Relaxed structures from a DFT study of an adlayer of NH2 on Ir(211)

They can include metastable forms and reference structures, such as a clean host or a free molecule. Learned potentials proposed many of the starting structures, and made any amorphous part.

A slab (H16Ir72N8), relaxed in rev-vdW-DF2 with the first 36 atoms held:
96
Lattice="10.5678 0 0 -2.1136 10.3543 0 0 0 25" pbc="T T F"
Ir 9.511 0.863 6
Ir 7.397 2.589 6
Ir 5.284 4.314 6
Ir 3.17 6.04 6
Ir 1.057 7.766 6
Ir -1.057 9.492 6
Ir 3.523 0 6.788
Ir 1.409 1.726 6.788
Ir -0.705 3.451 6.788
Ir 7.75 5.177 6.788
Ir 5.636 6.903 6.788
Ir 3.523 8.629 6.788
Ir 5.988 0.863 7.575
Ir 3.875 2.589 7.575
Ir 1.761 4.314 7.575
Ir -0.352 6.04 7.575
Ir 8.102 7.766 7.575
Ir 5.988 9.492 7.575
Ir 0 0 8.363
Ir 8.454 1.726 8.363
Ir 6.341 3.451 8.363
Ir 4.227 5.177 8.363
Ir 2.114 6.903 8.363
Ir 0 8.629 8.363
Ir 2.466 0.863 9.151
Ir 0.352 2.589 9.151
Ir 8.806 4.314 9.151
Ir 6.693 6.04 9.151
Ir 4.579 7.766 9.151
Ir 2.466 9.492 9.151
Ir 7.045 0 9.938
Ir 4.932 1.726 9.938
Ir 2.818 3.451 9.938
Ir 0.705 5.177 9.938
Ir -1.409 6.903 9.938
Ir 7.045 8.629 9.938
Ir 9.498 0.841 10.678
Ir 7.38 2.579 10.701
Ir 5.269 4.296 10.691
Ir 3.164 6.02 10.701
Ir 1.038 7.749 10.678
Ir -1.071 9.474 10.7
Ir 1.393 1.723 11.492
Ir 9.856 3.44 11.466
Ir 7.754 5.154 11.521
Ir 5.613 6.902 11.521
Ir 3.513 8.619 11.466
Ir 1.41 10.338 11.492
Ir 3.884 2.6 12.285
Ir -0.352 6.041 12.278
Ir 5.989 9.491 12.278
Ir 5.995 0.874 12.354
Ir 1.771 4.323 12.354
Ir 8.119 7.787 12.35
Ir 8.46 1.711 12.991
Ir 2.097 6.906 12.991
Ir 0.002 0.02 13.054
Ir 6.337 3.485 13.08
Ir 4.261 5.18 13.08
Ir 0.019 8.635 13.054
Ir 2.443 0.835 13.745
Ir 0.314 2.537 13.821
Ir 8.803 4.255 13.849
Ir 6.677 6.02 13.796
Ir 4.522 7.75 13.849
Ir 2.423 9.443 13.821
Ir 7.188 0.066 14.636
Ir 4.869 1.746 14.639
Ir 2.851 3.394 14.639
Ir 0.741 5.33 14.636
Ir -1.363 6.906 14.641
Ir 7.039 8.675 14.641
N 9.594 2.982 15.423
N 3.116 8.27 15.423
H 7.118 2.554 15.643
H 3.192 5.759 15.643
H -1.155 9.371 15.557
H 9.044 2.153 15.676
H 2.414 7.566 15.675
N 6.591 1.682 15.786
N 2.443 5.068 15.785
N 8.772 8.586 15.755
N 3.668 2.335 16.24
H -0.506 3.37 16.247
N -0.456 5.94 16.247
H 3.403 8.806 16.247
N 5.911 9.37 16.247
H 3.07 1.602 16.631
H -1.068 5.246 16.686
H 5.353 8.632 16.687
H 6.444 1.51 16.786
H 2.304 4.89 16.786
H 8.657 8.445 16.765
H 4.111 2.877 16.99
H -0.033 6.537 16.966
H 6.411 9.904 16.966

A slab (H16Ir72N8), relaxed in rev-vdW-DF2 with the first 36 atoms held:
96
Lattice="10.5678 0 0 -2.1136 10.3543 0 0 0 25" pbc="T T F"
Ir 9.511 0.863 6
Ir 7.397 2.589 6
Ir 5.284 4.314 6
Ir 3.17 6.04 6
Ir 1.057 7.766 6
Ir -1.057 9.492 6
Ir 3.523 0 6.788
Ir 1.409 1.726 6.788
Ir -0.705 3.451 6.788
Ir 7.75 5.177 6.788
Ir 5.636 6.903 6.788
Ir 3.523 8.629 6.788
Ir 5.988 0.863 7.575
Ir 3.875 2.589 7.575
Ir 1.761 4.314 7.575
Ir -0.352 6.04 7.575
Ir 8.102 7.766 7.575
Ir 5.988 9.492 7.575
Ir 0 0 8.363
Ir 8.454 1.726 8.363
Ir 6.341 3.451 8.363
Ir 4.227 5.177 8.363
Ir 2.114 6.903 8.363
Ir 0 8.629 8.363
Ir 2.466 0.863 9.151
Ir 0.352 2.589 9.151
Ir 8.806 4.314 9.151
Ir 6.693 6.04 9.151
Ir 4.579 7.766 9.151
Ir 2.466 9.492 9.151
Ir 7.045 0 9.938
Ir 4.932 1.726 9.938
Ir 2.818 3.451 9.938
Ir 0.705 5.177 9.938
Ir -1.409 6.903 9.938
Ir 7.045 8.629 9.938
Ir 9.505 0.841 10.696
Ir 7.379 2.572 10.678
Ir 5.274 4.298 10.704
Ir 3.153 6.024 10.687
Ir 1.047 7.75 10.701
Ir -1.078 9.476 10.681
Ir 9.858 3.437 11.471
Ir 7.759 5.157 11.487
Ir 5.619 6.895 11.465
Ir 3.489 8.638 11.511
Ir 1.388 10.353 11.476
Ir 1.391 1.729 11.55
Ir 5.99 0.861 12.277
Ir 1.773 4.322 12.282
Ir 8.107 7.767 12.277
Ir 6.003 9.503 12.35
Ir 3.892 2.606 12.353
Ir -0.338 6.046 12.352
Ir 8.434 1.72 12.996
Ir -0.022 8.626 13.004
Ir 6.368 3.466 13.051
Ir 4.234 5.218 13.071
Ir 2.154 6.911 13.071
Ir -2.099 10.351 13.066
Ir 6.675 6.016 13.742
Ir 2.434 0.825 13.83
Ir 8.772 4.266 13.822
Ir 4.56 7.74 13.782
Ir 2.4 9.478 13.848
Ir 0.288 2.566 13.851
Ir 7.061 0.048 14.642
Ir 5.076 1.769 14.629
Ir 2.821 3.508 14.641
Ir 0.83 5.194 14.623
Ir 9.13 6.951 14.639
Ir 7.067 8.565 14.639
N 9.445 3.087 15.431
N 1.002 9.999 15.437
H 9.503 0.586 15.64
H 5.177 4.22 15.585
H 8.737 2.389 15.68
H 0.998 7.545 15.654
H 0.284 9.313 15.693
N 4.559 3.412 15.758
N 0.29 6.812 15.785
N 6.664 10.228 15.795
N 5.913 0.728 16.244
N 1.69 4.186 16.247
N 7.899 7.498 16.232
H 3.411 0.179 16.258
H 9.731 3.62 16.257
H 7.305 6.75 16.6
H 1.145 3.448 16.706
H 3.249 10.335 16.678
H 4.435 3.256 16.765
H 0.159 6.613 16.783
H 6.527 10.05 16.796
H 2.178 4.755 16.947
H 6.39 1.276 16.967
H 8.309 8.038 17.002

A slab (H16Ir72N8), relaxed in rev-vdW-DF2 with the first 36 atoms held:
96
Lattice="10.5678 0 0 -2.1136 10.3543 0 0 0 25" pbc="T T F"
Ir 9.511 0.863 6
Ir 7.397 2.589 6
Ir 5.284 4.314 6
Ir 3.17 6.04 6
Ir 1.057 7.766 6
Ir -1.057 9.492 6
Ir 3.523 0 6.788
Ir 1.409 1.726 6.788
Ir -0.705 3.451 6.788
Ir 7.75 5.177 6.788
Ir 5.636 6.903 6.788
Ir 3.523 8.629 6.788
Ir 5.988 0.863 7.575
Ir 3.875 2.589 7.575
Ir 1.761 4.314 7.575
Ir -0.352 6.04 7.575
Ir 8.102 7.766 7.575
Ir 5.988 9.492 7.575
Ir 0 0 8.363
Ir 8.454 1.726 8.363
Ir 6.341 3.451 8.363
Ir 4.227 5.177 8.363
Ir 2.114 6.903 8.363
Ir 0 8.629 8.363
Ir 2.466 0.863 9.151
Ir 0.352 2.589 9.151
Ir 8.806 4.314 9.151
Ir 6.693 6.04 9.151
Ir 4.579 7.766 9.151
Ir 2.466 9.492 9.151
Ir 7.045 0 9.938
Ir 4.932 1.726 9.938
Ir 2.818 3.451 9.938
Ir 0.705 5.177 9.938
Ir -1.409 6.903 9.938
Ir 7.045 8.629 9.938
Ir 9.5 0.841 10.692
Ir 7.379 2.573 10.691
Ir 5.268 4.295 10.696
Ir 3.159 6.019 10.692
Ir 1.038 7.75 10.691
Ir -1.072 9.472 10.696
Ir 1.38 1.722 11.501
Ir 9.856 3.442 11.472
Ir 7.752 5.148 11.501
Ir 5.607 6.899 11.501
Ir 3.515 8.619 11.472
Ir 1.411 10.325 11.501
Ir 5.997 0.858 12.322
Ir 3.884 2.6 12.293
Ir 1.755 4.322 12.323
Ir -0.344 6.035 12.322
Ir 8.111 7.777 12.293
Ir 5.982 9.499 12.323
Ir 8.464 1.738 13.002
Ir 2.124 6.915 13.002
Ir 6.337 3.461 13.07
Ir 4.237 5.175 13.07
Ir -0.004 8.638 13.07
Ir -2.104 10.352 13.07
Ir 2.446 0.839 13.739
Ir 6.673 6.016 13.739
Ir 0.304 2.549 13.844
Ir 8.777 4.259 13.844
Ir 4.531 7.726 13.844
Ir 2.437 9.436 13.844
Ir 4.88 1.728 14.638
Ir 2.832 3.401 14.638
Ir 9.108 6.905 14.638
Ir 7.059 8.579 14.638
Ir 7.201 0.193 14.67
Ir 0.859 5.371 14.67
N 9.596 3.124 15.445
N 3.255 8.301 15.445
H 9.586 0.513 15.82
H 8.989 2.381 15.802
H 7.041 2.595 15.816
H 3.245 5.69 15.819
H 2.649 7.558 15.802
H 0.7 7.773 15.817
N 6.511 1.718 15.899
N 2.49 4.995 15.899
N 0.17 6.895 15.899
N 6.718 10.172 15.9
N 3.606 2.259 16.197
H -0.549 3.641 16.222
N 7.833 7.436 16.197
H 3.678 8.818 16.222
H 2.995 1.511 16.535
H 7.222 6.688 16.534
H 6.306 1.514 16.884
H 2.33 4.753 16.883
H -0.034 6.692 16.884
H 6.558 9.93 16.884
H 4.023 2.771 16.984
H 8.25 7.947 16.983

A slab (H16Ir72N8), relaxed in rev-vdW-DF2 with the first 36 atoms held:
96
Lattice="10.5678 0 0 -2.1136 10.3543 0 0 0 25" pbc="T T F"
Ir 9.511 0.863 6
Ir 7.397 2.589 6
Ir 5.284 4.314 6
Ir 3.17 6.04 6
Ir 1.057 7.766 6
Ir -1.057 9.492 6
Ir 3.523 0 6.788
Ir 1.409 1.726 6.788
Ir -0.705 3.451 6.788
Ir 7.75 5.177 6.788
Ir 5.636 6.903 6.788
Ir 3.523 8.629 6.788
Ir 5.988 0.863 7.575
Ir 3.875 2.589 7.575
Ir 1.761 4.314 7.575
Ir -0.352 6.04 7.575
Ir 8.102 7.766 7.575
Ir 5.988 9.492 7.575
Ir 0 0 8.363
Ir 8.454 1.726 8.363
Ir 6.341 3.451 8.363
Ir 4.227 5.177 8.363
Ir 2.114 6.903 8.363
Ir 0 8.629 8.363
Ir 2.466 0.863 9.151
Ir 0.352 2.589 9.151
Ir 8.806 4.314 9.151
Ir 6.693 6.04 9.151
Ir 4.579 7.766 9.151
Ir 2.466 9.492 9.151
Ir 7.045 0 9.938
Ir 4.932 1.726 9.938
Ir 2.818 3.451 9.938
Ir 0.705 5.177 9.938
Ir -1.409 6.903 9.938
Ir 7.045 8.629 9.938
Ir 9.497 0.843 10.698
Ir 7.375 2.569 10.693
Ir 5.272 4.294 10.704
Ir 3.16 6.021 10.697
Ir 1.044 7.752 10.697
Ir -1.077 9.473 10.691
Ir 1.373 1.733 11.501
Ir 9.855 3.443 11.471
Ir 7.754 5.144 11.491
Ir 5.623 6.894 11.487
Ir 3.524 8.608 11.484
Ir 1.388 10.343 11.461
Ir 5.989 0.866 12.298
Ir 3.896 2.595 12.322
Ir 1.76 4.319 12.303
Ir -0.336 6.047 12.323
Ir 8.108 7.775 12.281
Ir 5.981 9.483 12.345
Ir 8.443 1.725 13.011
Ir 2.139 6.943 13.046
Ir 0.023 0.001 13.072
Ir 6.345 3.454 13.105
Ir 4.24 5.185 13.06
Ir -0.004 8.645 13.064
Ir 6.699 6.003 13.737
Ir 2.426 0.842 13.751
Ir 8.784 4.269 13.828
Ir 2.429 9.473 13.76
Ir 0.281 2.549 13.853
Ir 4.56 7.729 13.87
Ir 7.044 0.072 14.615
Ir 2.824 3.459 14.622
Ir 9.131 6.921 14.636
Ir 7.1 8.569 14.623
Ir 4.884 1.672 14.69
Ir 0.864 5.315 14.655
N 9.523 3.121 15.432
H 9.483 0.578 15.656
H 8.827 2.435 15.743
H 0.858 7.707 15.693
N 0.236 6.894 15.831
N 4.127 7.226 15.847
N 6.644 10.217 15.783
N 2.461 5.012 15.899
H 3.142 5.853 15.899
N 5.963 0.766 16.228
N 3.636 2.402 16.183
H -0.652 3.631 16.228
N 7.909 7.496 16.224
H 3.667 8.035 16.282
H 5.012 7.094 16.351
H 3.049 1.667 16.588
H 7.342 6.739 16.615
H 5.381 0.102 16.749
H 0.081 6.721 16.83
H 6.488 10.028 16.78
H 6.446 1.39 16.884
H 4.087 2.951 16.922
H 2.26 4.716 16.863
H 8.352 8.035 16.976

A slab (H20Ir72N10), relaxed in rev-vdW-DF2 with the first 36 atoms held:
102
Lattice="10.5678 0 0 -2.1136 10.3543 0 0 0 25" pbc="T T F"
Ir 9.511 0.863 6
Ir 7.397 2.589 6
Ir 5.284 4.314 6
Ir 3.17 6.04 6
Ir 1.057 7.766 6
Ir -1.057 9.492 6
Ir 3.523 0 6.788
Ir 1.409 1.726 6.788
Ir -0.705 3.451 6.788
Ir 7.75 5.177 6.788
Ir 5.636 6.903 6.788
Ir 3.523 8.629 6.788
Ir 5.988 0.863 7.575
Ir 3.875 2.589 7.575
Ir 1.761 4.314 7.575
Ir -0.352 6.04 7.575
Ir 8.102 7.766 7.575
Ir 5.988 9.492 7.575
Ir 0 0 8.363
Ir 8.454 1.726 8.363
Ir 6.341 3.451 8.363
Ir 4.227 5.177 8.363
Ir 2.114 6.903 8.363
Ir 0 8.629 8.363
Ir 2.466 0.863 9.151
Ir 0.352 2.589 9.151
Ir 8.806 4.314 9.151
Ir 6.693 6.04 9.151
Ir 4.579 7.766 9.151
Ir 2.466 9.492 9.151
Ir 7.045 0 9.938
Ir 4.932 1.726 9.938
Ir 2.818 3.451 9.938
Ir 0.705 5.177 9.938
Ir -1.409 6.903 9.938
Ir 7.045 8.629 9.938
Ir 9.499 0.83 10.709
Ir 7.385 2.574 10.69
Ir 5.274 4.291 10.689
Ir 3.159 6.027 10.692
Ir 1.042 7.753 10.685
Ir -1.077 9.479 10.719
Ir 1.373 1.724 11.498
Ir 9.85 3.443 11.466
Ir 7.745 5.152 11.534
Ir 5.636 6.872 11.483
Ir 3.512 8.622 11.486
Ir 1.405 10.331 11.483
Ir 5.982 0.851 12.347
Ir 3.889 2.596 12.269
Ir 1.77 4.338 12.322
Ir -0.352 6.039 12.297
Ir 8.091 7.76 12.333
Ir 5.985 9.491 12.286
Ir 8.452 1.711 13.016
Ir 6.339 3.436 13.039
Ir 4.23 5.173 13.029
Ir 2.128 6.939 13.033
Ir 0.044 0.055 13.131
Ir 0.008 8.63 13.053
Ir 2.484 0.882 13.74
Ir 4.561 7.731 13.747
Ir 0.326 2.613 13.82
Ir 8.791 4.232 13.843
Ir 6.658 5.973 13.843
Ir 2.424 9.454 13.873
Ir 4.885 1.774 14.626
Ir 2.869 3.446 14.631
Ir -1.405 6.895 14.633
Ir 4.97 10.324 14.615
Ir 0.795 5.37 14.651
Ir 6.955 8.513 14.786
N 8.317 10.048 15.169
N 9.614 3.081 15.449
H -1.347 9.747 15.558
H 10.094 0.518 15.681
H 7.178 2.442 15.666
H 3.114 5.9 15.656
N 6.586 1.615 15.797
H 9.043 2.296 15.783
N 2.488 5.093 15.808
N 6.228 5.376 15.813
H 6.608 4.429 15.924
H 5.211 5.26 15.873
N 0.182 6.859 15.919
H 0.86 7.699 15.924
N 2.019 8.932 15.857
N 3.682 2.377 16.23
H -0.547 3.59 16.24
N 7.939 7.372 16.199
H 2.89 8.57 16.266
N 5.685 9.274 16.255
H 1.806 9.794 16.375
H 7.27 6.587 16.461
H 3.056 1.673 16.633
H 5.112 8.533 16.668
H 6.428 1.432 16.794
H 2.357 4.923 16.812
H -0.069 6.59 16.88
H 4.13 2.92 16.977
H 8.352 7.882 16.989
H 6.142 9.811 17.003

A slab (H20Ir72N10), relaxed in rev-vdW-DF2 with the first 36 atoms held:
102
Lattice="10.5678 0 0 -2.1136 10.3543 0 0 0 25" pbc="T T F"
Ir 9.511 0.863 6
Ir 7.397 2.589 6
Ir 5.284 4.314 6
Ir 3.17 6.04 6
Ir 1.057 7.766 6
Ir -1.057 9.492 6
Ir 3.523 0 6.788
Ir 1.409 1.726 6.788
Ir -0.705 3.451 6.788
Ir 7.75 5.177 6.788
Ir 5.636 6.903 6.788
Ir 3.523 8.629 6.788
Ir 5.988 0.863 7.575
Ir 3.875 2.589 7.575
Ir 1.761 4.314 7.575
Ir -0.352 6.04 7.575
Ir 8.102 7.766 7.575
Ir 5.988 9.492 7.575
Ir 0 0 8.363
Ir 8.454 1.726 8.363
Ir 6.341 3.451 8.363
Ir 4.227 5.177 8.363
Ir 2.114 6.903 8.363
Ir 0 8.629 8.363
Ir 2.466 0.863 9.151
Ir 0.352 2.589 9.151
Ir 8.806 4.314 9.151
Ir 6.693 6.04 9.151
Ir 4.579 7.766 9.151
Ir 2.466 9.492 9.151
Ir 7.045 0 9.938
Ir 4.932 1.726 9.938
Ir 2.818 3.451 9.938
Ir 0.705 5.177 9.938
Ir -1.409 6.903 9.938
Ir 7.045 8.629 9.938
Ir 9.502 0.845 10.697
Ir 7.384 2.571 10.693
Ir 5.27 4.306 10.696
Ir 3.162 6.022 10.697
Ir 1.044 7.748 10.693
Ir -1.071 9.483 10.696
Ir 1.389 1.709 11.516
Ir 9.865 3.43 11.482
Ir 7.726 5.167 11.485
Ir 5.616 6.886 11.516
Ir 3.524 8.607 11.482
Ir 1.385 10.344 11.485
Ir 6.004 0.873 12.299
Ir 3.867 2.585 12.292
Ir 1.746 4.302 12.328
Ir -0.337 6.05 12.299
Ir 8.094 7.762 12.292
Ir 5.973 9.479 12.328
Ir 6.349 3.445 13.039
Ir 4.213 5.169 13.032
Ir 0.008 8.622 13.039
Ir 8.44 10.346 13.032
Ir 8.471 1.755 13.054
Ir 2.13 6.932 13.054
Ir 2.461 0.802 13.828
Ir 8.808 4.293 13.755
Ir 6.688 5.979 13.827
Ir 2.467 9.471 13.755
Ir 0.313 2.58 13.872
Ir 4.54 7.757 13.872
Ir 4.913 1.751 14.639
Ir 2.887 3.452 14.632
Ir 9.14 6.928 14.639
Ir 7.115 8.629 14.632
Ir 7.067 0.074 14.658
Ir 0.727 5.251 14.658
H 7.247 2.437 15.725
H 0.906 7.615 15.725
N 2.093 0.205 15.792
N -0.148 2.08 15.823
H 5.408 4.905 15.795
N 6.319 5.382 15.792
N 4.079 7.257 15.823
H -0.931 10.081 15.795
H 9.353 0.685 15.867
N 6.559 1.681 15.858
N 2.381 4.993 15.868
H 3.012 5.863 15.867
N 0.218 6.859 15.858
N 6.608 10.169 15.868
H 7.008 4.652 16.015
H 0.669 9.83 16.015
N 3.697 2.373 16.191
N 7.924 7.55 16.191
H 0.716 1.783 16.299
H -0.507 2.913 16.305
H 4.942 6.961 16.299
H 3.718 8.089 16.304
H 3.039 1.615 16.49
H 7.266 6.791 16.489
H 2.179 4.706 16.834
H 6.406 9.883 16.834
H 6.398 1.504 16.855
H 0.057 6.681 16.855
H 4.127 2.887 16.967
H 8.353 8.063 16.967

A slab (H20Ir72N10), relaxed in rev-vdW-DF2 with the first 36 atoms held:
102
Lattice="10.5678 0 0 -2.1136 10.3543 0 0 0 25" pbc="T T F"
Ir 9.511 0.863 6
Ir 7.397 2.589 6
Ir 5.284 4.314 6
Ir 3.17 6.04 6
Ir 1.057 7.766 6
Ir -1.057 9.492 6
Ir 3.523 0 6.788
Ir 1.409 1.726 6.788
Ir -0.705 3.451 6.788
Ir 7.75 5.177 6.788
Ir 5.636 6.903 6.788
Ir 3.523 8.629 6.788
Ir 5.988 0.863 7.575
Ir 3.875 2.589 7.575
Ir 1.761 4.314 7.575
Ir -0.352 6.04 7.575
Ir 8.102 7.766 7.575
Ir 5.988 9.492 7.575
Ir 0 0 8.363
Ir 8.454 1.726 8.363
Ir 6.341 3.451 8.363
Ir 4.227 5.177 8.363
Ir 2.114 6.903 8.363
Ir 0 8.629 8.363
Ir 2.466 0.863 9.151
Ir 0.352 2.589 9.151
Ir 8.806 4.314 9.151
Ir 6.693 6.04 9.151
Ir 4.579 7.766 9.151
Ir 2.466 9.492 9.151
Ir 7.045 0 9.938
Ir 4.932 1.726 9.938
Ir 2.818 3.451 9.938
Ir 0.705 5.177 9.938
Ir -1.409 6.903 9.938
Ir 7.045 8.629 9.938
Ir 9.506 0.842 10.693
Ir 7.389 2.573 10.696
Ir 5.268 4.303 10.691
Ir 3.157 6.029 10.7
Ir 1.046 7.744 10.688
Ir -1.071 9.481 10.693
Ir 1.407 1.704 11.529
Ir -0.696 3.422 11.484
Ir 7.727 5.168 11.483
Ir 5.612 6.894 11.513
Ir 3.513 8.621 11.519
Ir 1.399 10.336 11.466
Ir 6 0.866 12.332
Ir 3.873 2.6 12.276
Ir 1.757 4.313 12.343
Ir -0.349 6.039 12.293
Ir 8.099 7.75 12.319
Ir 5.977 9.479 12.307
Ir 0.001 0 13.046
Ir 8.48 1.748 13.048
Ir 6.343 3.454 13.029
Ir 4.23 5.184 13.033
Ir -0.02 8.6 13.012
Ir 2.12 6.921 13.051
Ir 8.8 4.278 13.75
Ir 2.476 0.805 13.82
Ir 6.673 5.982 13.834
Ir 2.408 9.472 13.822
Ir 0.333 2.554 13.875
Ir 4.544 7.782 13.858
Ir 4.942 1.851 14.62
Ir 2.886 3.48 14.634
Ir 0.695 5.228 14.617
Ir 7.089 8.666 14.626
Ir 7.154 0.063 14.666
Ir 9.15 6.884 14.691
N 1.069 9.886 15.409
H 0.429 9.11 15.622
H 7.305 2.441 15.664
N 6.602 1.699 15.809
N -0.052 2.003 15.849
N 2.381 5.095 15.791
N 6.3 5.422 15.814
H 3.033 5.954 15.774
N 4.058 7.319 15.813
H 9.416 0.679 15.92
H 5.317 5.12 15.85
N 6.646 10.181 15.918
H 6.844 4.566 15.976
N 3.768 2.486 16.236
N -0.388 5.918 16.224
N 7.898 7.612 16.166
H 3.583 8.124 16.235
H 0.828 1.655 16.251
H 4.919 7.142 16.347
H 1.499 10.259 16.262
H -0.297 2.848 16.379
H 7.267 6.824 16.467
H 3.162 1.797 16.695
H -1.004 5.27 16.725
H 6.451 1.539 16.811
H 2.174 4.849 16.768
H 4.226 3.067 16.945
H 0.123 6.499 16.898
H 8.317 8.14 16.938
H 6.444 9.873 16.878

A slab (H20Ir72N10), relaxed in rev-vdW-DF2 with the first 36 atoms held:
102
Lattice="10.5678 0 0 -2.1136 10.3543 0 0 0 25" pbc="T T F"
Ir 9.511 0.863 6
Ir 7.397 2.589 6
Ir 5.284 4.314 6
Ir 3.17 6.04 6
Ir 1.057 7.766 6
Ir -1.057 9.492 6
Ir 3.523 0 6.788
Ir 1.409 1.726 6.788
Ir -0.705 3.451 6.788
Ir 7.75 5.177 6.788
Ir 5.636 6.903 6.788
Ir 3.523 8.629 6.788
Ir 5.988 0.863 7.575
Ir 3.875 2.589 7.575
Ir 1.761 4.314 7.575
Ir -0.352 6.04 7.575
Ir 8.102 7.766 7.575
Ir 5.988 9.492 7.575
Ir 0 0 8.363
Ir 8.454 1.726 8.363
Ir 6.341 3.451 8.363
Ir 4.227 5.177 8.363
Ir 2.114 6.903 8.363
Ir 0 8.629 8.363
Ir 2.466 0.863 9.151
Ir 0.352 2.589 9.151
Ir 8.806 4.314 9.151
Ir 6.693 6.04 9.151
Ir 4.579 7.766 9.151
Ir 2.466 9.492 9.151
Ir 7.045 0 9.938
Ir 4.932 1.726 9.938
Ir 2.818 3.451 9.938
Ir 0.705 5.177 9.938
Ir -1.409 6.903 9.938
Ir 7.045 8.629 9.938
Ir 9.499 0.848 10.693
Ir 7.375 2.565 10.715
Ir 5.265 4.288 10.714
Ir 3.158 6.025 10.693
Ir 1.034 7.742 10.715
Ir -1.075 9.465 10.715
Ir 1.389 1.722 11.478
Ir 9.864 3.432 11.479
Ir 7.731 5.154 11.452
Ir 5.616 6.9 11.479
Ir 3.523 8.609 11.478
Ir 1.39 10.331 11.452
Ir 5.998 0.87 12.299
Ir 3.88 2.599 12.299
Ir 1.758 4.31 12.332
Ir -0.343 6.047 12.299
Ir 8.107 7.776 12.299
Ir 5.985 9.487 12.332
Ir 0.008 0.013 13.053
Ir 8.466 1.736 13.053
Ir 6.375 3.493 13.123
Ir 4.235 5.191 13.053
Ir 2.125 6.913 13.053
Ir 0.034 8.67 13.123
Ir 2.458 0.862 13.738
Ir 8.808 4.306 13.739
Ir 6.685 6.039 13.738
Ir 2.467 9.484 13.738
Ir 0.31 2.537 13.857
Ir 4.538 7.714 13.857
Ir 7.04 0.004 14.616
Ir 2.823 3.446 14.615
Ir 0.7 5.181 14.616
Ir 7.05 8.624 14.616
Ir 4.831 1.603 14.793
Ir 9.058 6.779 14.794
N 6.131 3.196 15.169
N -0.211 8.372 15.17
H 7.035 2.968 15.604
H 5.725 4.037 15.603
H 0.693 8.144 15.605
H -0.617 9.213 15.604
H 9.396 0.721 15.803
N -0.108 2.019 15.835
N 2.374 5.062 15.81
H 3.058 5.896 15.803
N 4.108 7.206 15.835
N 6.6 10.24 15.81
N 5.859 0.509 16.247
N 3.553 2.389 16.247
N -0.483 5.684 16.247
N 7.777 7.564 16.247
H 0.776 1.8 16.309
H -0.489 2.843 16.315
H 4.991 7.026 16.327
H 3.689 8.022 16.296
H 2.969 1.663 16.671
H 9.491 4.966 16.671
H 7.193 6.837 16.668
H 3.153 10.146 16.673
H 2.161 4.801 16.782
H 6.387 9.979 16.782
H 6.305 1.07 16.984
H 4.012 2.938 16.985
H -0.038 6.244 16.986
H 8.235 8.111 16.987

A slab (H24Ir72N12), relaxed in rev-vdW-DF2 with the first 36 atoms held:
108
Lattice="10.5678 0 0 -2.1136 10.3543 0 0 0 25" pbc="T T F"
Ir 9.511 0.863 6
Ir 7.397 2.589 6
Ir 5.284 4.314 6
Ir 3.17 6.04 6
Ir 1.057 7.766 6
Ir -1.057 9.492 6
Ir 3.523 0 6.788
Ir 1.409 1.726 6.788
Ir -0.705 3.451 6.788
Ir 7.75 5.177 6.788
Ir 5.636 6.903 6.788
Ir 3.523 8.629 6.788
Ir 5.988 0.863 7.575
Ir 3.875 2.589 7.575
Ir 1.761 4.314 7.575
Ir -0.352 6.04 7.575
Ir 8.102 7.766 7.575
Ir 5.988 9.492 7.575
Ir 0 0 8.363
Ir 8.454 1.726 8.363
Ir 6.341 3.451 8.363
Ir 4.227 5.177 8.363
Ir 2.114 6.903 8.363
Ir 0 8.629 8.363
Ir 2.466 0.863 9.151
Ir 0.352 2.589 9.151
Ir 8.806 4.314 9.151
Ir 6.693 6.04 9.151
Ir 4.579 7.766 9.151
Ir 2.466 9.492 9.151
Ir 7.045 0 9.938
Ir 4.932 1.726 9.938
Ir 2.818 3.451 9.938
Ir 0.705 5.177 9.938
Ir -1.409 6.903 9.938
Ir 7.045 8.629 9.938
Ir 9.505 0.837 10.72
Ir 7.4 2.577 10.692
Ir 5.278 4.304 10.681
Ir 3.156 6.03 10.694
Ir 1.044 7.75 10.674
Ir -1.084 9.477 10.714
Ir 1.405 1.707 11.531
Ir 9.86 3.425 11.524
Ir 7.74 5.162 11.521
Ir 5.617 6.897 11.512
Ir 3.513 8.616 11.515
Ir 1.402 10.334 11.455
Ir 6.005 0.867 12.327
Ir 3.885 2.599 12.259
Ir 1.767 4.329 12.335
Ir -0.373 6.021 12.299
Ir 8.087 7.752 12.347
Ir 5.975 9.483 12.314
Ir 8.469 1.733 13.049
Ir 6.347 3.443 13.003
Ir 4.229 5.177 13.003
Ir 2.096 6.922 13.017
Ir -0.015 8.593 13.009
Ir 0.053 0.059 13.116
Ir 2.53 0.824 13.804
Ir 6.631 5.983 13.827
Ir 2.405 9.452 13.809
Ir 0.402 2.619 13.879
Ir 8.799 4.283 13.864
Ir 4.517 7.763 13.851
Ir 7.06 0.034 14.629
Ir 4.985 1.844 14.617
Ir 2.953 3.471 14.603
Ir 0.717 5.301 14.607
Ir -1.401 6.915 14.676
Ir 6.937 8.554 14.768
N 8.276 10.058 15.124
N 1.108 9.897 15.423
H 10.044 0.547 15.615
H 0.507 9.093 15.646
H -1.416 9.747 15.558
N 6.624 1.653 15.805
H 7.315 2.484 15.786
N 8.425 3.699 15.797
H 6.444 4.401 15.837
N 2.383 5.034 15.776
H 5.095 5.291 15.761
N 6.117 5.37 15.757
H 3.011 5.925 15.774
N 3.918 7.256 15.78
N 0.308 2.262 15.953
H 1.093 1.642 16.192
N 3.831 2.509 16.229
H 9.188 3.106 16.152
N -0.162 6.231 16.209
N 7.875 7.422 16.188
H 3.354 8.016 16.177
N 5.801 9.463 16.255
H 1.558 10.271 16.266
H 0.535 3.146 16.428
H 8.261 4.483 16.437
H 7.223 6.631 16.447
H 4.728 7.07 16.384
H 3.227 1.839 16.717
H 0.456 6.882 16.705
H 6.416 1.407 16.783
H 2.177 4.768 16.751
H 5.217 8.81 16.785
H 4.303 3.108 16.914
H -0.666 5.65 16.889
H 6.328 10.069 16.894
H 8.27 7.922 16.993
